Relaxed crystal structures

BaTeF6 (Fdd2), relaxed in r2SCAN:
{"group": "Fdd2", "cell": {"a": 15.1, "b": 15.256, "c": 8.963}, "sites": [["Ba", "16b", 0.0764, 0.1161, 0], ["Te", "16b", 0.106, 0.1434, 0.5616], ["F", "16b", 0.0052, 0.1583, 0.707], ["F", "16b", 0.0188, 0.3935, 0.7512], ["F", "16b", 0.0846, 0.2657, 0.4951], ["F", "16b", 0.0832, 0.4482, 0.4593], ["F", "16b", 0.0902, 0.4573, 0.9697], ["F", "16b", 0.1095, 0.2992, 0.9554]]}

PbTeF6 (Fdd2), relaxed in r2SCAN:
{"group": "Fdd2", "cell": {"a": 14.641, "b": 15.098, "c": 8.784}, "sites": [["Pb", "16b", 0.0741, 0.1048, 0], ["Te", "16b", 0.1046, 0.1449, 0.5611], ["F", "16b", 0.0035, 0.1661, 0.7113], ["F", "16b", 0.0154, 0.3871, 0.7436], ["F", "16b", 0.09, 0.2694, 0.4858], ["F", "16b", 0.0771, 0.4522, 0.4644], ["F", "16b", 0.0843, 0.4596, 0.9652], ["F", "16b", 0.1136, 0.3007, 0.9596]]}

ScSbF6 (R-3), relaxed in r2SCAN:
{"group": "R-3", "cell": {"a": 5.641, "c": 14.725}, "sites": [["Sc", "3a", 0, 0, 0], ["Sb", "3b", 0, 0, 0.5], ["F", "18f", 0.0156, 0.4106, 0.7463]]}

BiSbF6 (Pm), relaxed in r2SCAN:
{"group": "Pm", "cell": {"a": 4.366, "b": 7.177, "c": 4.345, "beta": 115.17}, "sites": [["Sb", "1a", 0.214, 0, 0.786], ["Bi", "1b", 0.8025, 0.5, 0.1797], ["F", "1a", 0.3304, 0, 0.3935], ["F", "2c", 0.6004, 0.1777, 0.9904], ["F", "1b", 0.376, 0.5, 0.32], ["F", "2c", 0.9966, 0.3177, 0.6063]]}

SbAsF6 (Pm), relaxed in r2SCAN:
{"group": "Pm", "cell": {"a": 4.47, "b": 7.401, "c": 4.353, "beta": 112.2}, "sites": [["Sb", "1a", 0.214, 0, 0.786], ["As", "1b", 0.7745, 0.5, 0.2405], ["F", "1a", 0.3063, 0, 0.371], ["F", "2c", 0.5487, 0.1804, 0.9486], ["F", "1b", 0.4142, 0.5, 0.3076], ["F", "2c", 0.9471, 0.3323, 0.5404]]}

SbAsF6 (Fdd2), relaxed in r2SCAN:
{"group": "Fdd2", "cell": {"a": 14.573, "b": 14.806, "c": 9.94}, "sites": [["Sb", "16b", 0.127, 0.1068, 0], ["As", "16b", 0.1188, 0.1169, 0.4952], ["F", "16b", 0.1205, 0.2288, 0.076], ["F", "16b", 0.0299, 0.1438, 0.8748], ["F", "16b", 0.2127, 0.1521, 0.8693], ["F", "16b", 0.1145, 0.2234, 0.5704], ["F", "16b", 0.0362, 0.1449, 0.3751], ["F", "16b", 0.2063, 0.1513, 0.384]]}

SbAsF6 (Fdd2), relaxed in PBEsol:
{"group": "Fdd2", "cell": {"a": 14.081, "b": 15.061, "c": 10.132}, "sites": [["Sb", "16b", 0.1287, 0.1077, 0], ["As", "16b", 0.1187, 0.1216, 0.4935], ["F", "16b", 0.1222, 0.2264, 0.0804], ["F", "16b", 0.0278, 0.1475, 0.8748], ["F", "16b", 0.2187, 0.1527, 0.8706], ["F", "16b", 0.1191, 0.2248, 0.5745], ["F", "16b", 0.0325, 0.1551, 0.3774], ["F", "16b", 0.2107, 0.156, 0.3834]]}

YSbF6 (Pm), relaxed in r2SCAN:
{"group": "Pm", "cell": {"a": 3.712, "b": 7.04, "c": 4.3, "beta": 113.38}, "sites": [["Y", "1a", 0, 0, 0], ["Sb", "1b", 0.386, 0.5, 0.9919], ["F", "1a", 0.281, 0, 0.5809], ["F", "1b", 0.2126, 0.5, 0.381], ["F", "2c", 0.5761, 0.1759, 0.1643], ["F", "2c", 0.9292, 0.3122, 0.7934]]}

BaTeF6 (Pm), relaxed in r2SCAN:
{"group": "Pm", "cell": {"a": 4.13, "b": 7.298, "c": 4.63, "beta": 111.39}, "sites": [["Ba", "1a", 0, 0, 0], ["Te", "1b", 0.3453, 0.5, 0.8915], ["F", "1a", 0.3334, 0, 0.6044], ["F", "1b", 0.1881, 0.5, 0.228], ["F", "2c", 0.5617, 0.2616, 0.1177], ["F", "2c", 0.9561, 0.3307, 0.716]]}

KSbF6 (P312), relaxed in PBEsol:
{"group": "P312", "cell": {"a": 5.74, "c": 5.492}, "sites": [["K", "1a", 0, 0, 0], ["Sb", "1d", "1/3", "2/3", 0.5], ["F", "6l", 0.0649, 0.3947, 0.7017]]}

SnTeF6 (Fdd2), relaxed in r2SCAN:
{"group": "Fdd2", "cell": {"a": 15.075, "b": 15.349, "c": 8.817}, "sites": [["Sn", "16b", 0.1024, 0.1125, 0], ["Te", "16b", 0.1127, 0.14, 0.502], ["F", "16b", 0.0125, 0.1606, 0.6404], ["F", "16b", 0.0958, 0.2688, 0.4227], ["F", "16b", 0.1709, 0.207, 0.6501], ["F", "16b", 0.104, 0.2971, 0.887], ["F", "16b", 0.9921, 0.1146, 0.1822], ["F", "16b", 0.1601, 0.1927, 0.1581]]}

YBiF6 (Amm2), relaxed in r2SCAN:
{"group": "Amm2", "cell": {"a": 7.056, "b": 3.69, "c": 7.814}, "sites": [["Y", "2a", 0, 0, 0], ["Bi", "2b", 0.5, 0, 0.4996], ["F", "2a", 0, 0, 0.296], ["F", "2b", 0.5, 0, 0.2076], ["F", "4c", 0.1749, 0, 0.5893], ["F", "4c", 0.3109, 0, 0.9062]]}

SnGeF6 (P3), relaxed in r2SCAN:
{"group": "P3", "cell": {"a": 5.341, "c": 4.689}, "sites": [["Sn", "1a", 0, 0, 0], ["Ge", "1b", "1/3", "2/3", 0.437], ["F", "3d", 0.4405, 0.4621, 0.2194], ["F", "3d", 0.1229, 0.3515, 0.6634]]}

SnSiF6 (P3), relaxed in r2SCAN:
{"group": "P3", "cell": {"a": 5.22, "c": 4.568}, "sites": [["Sn", "1a", 0, 0, 0], ["Si", "1b", "1/3", "2/3", 0.4256], ["F", "3d", 0.4684, 0.4975, 0.2165], ["F", "3d", 0.1605, 0.3592, 0.6442]]}

SnSiF6 (P1), relaxed in PBEsol:
{"group": "P1", "cell": {"a": 5.307, "b": 5.115, "c": 4.661, "alpha": 90.63, "beta": 92.45, "gamma": 119.85}, "sites": [["Sn", "1a", 0.02, 0.033, 0], ["Si", "1a", 0.3074, 0.6621, 0.4145], ["F", "1a", 0.4268, 0.4498, 0.2408], ["F", "1a", 0.4091, 0.9058, 0.1419], ["F", "1a", -0.0215, 0.4403, 0.2337], ["F", "1a", 0.1963, 0.4097, 0.6883], ["F", "1a", 0.6347, 0.8682, 0.5849], ["F", "1a", 0.1675, 0.8568, 0.5773]]}

SnSiF6 (P1), relaxed in r2SCAN:
{"group": "P1", "cell": {"a": 5.314, "b": 5.092, "c": 4.654, "alpha": 91.13, "beta": 91.23, "gamma": 120.36}, "sites": [["Sn", "1a", 0.02, 0.033, 0], ["Si", "1a", 0.3147, 0.6673, 0.4191], ["F", "1a", 0.4247, 0.4465, 0.2436], ["F", "1a", 0.4177, 0.9077, 0.1453], ["F", "1a", 0.984, 0.4459, 0.2504], ["F", "1a", 0.2012, 0.4167, 0.6975], ["F", "1a", 0.6437, 0.8709, 0.5807], ["F", "1a", 0.1859, 0.8702, 0.5886]]}
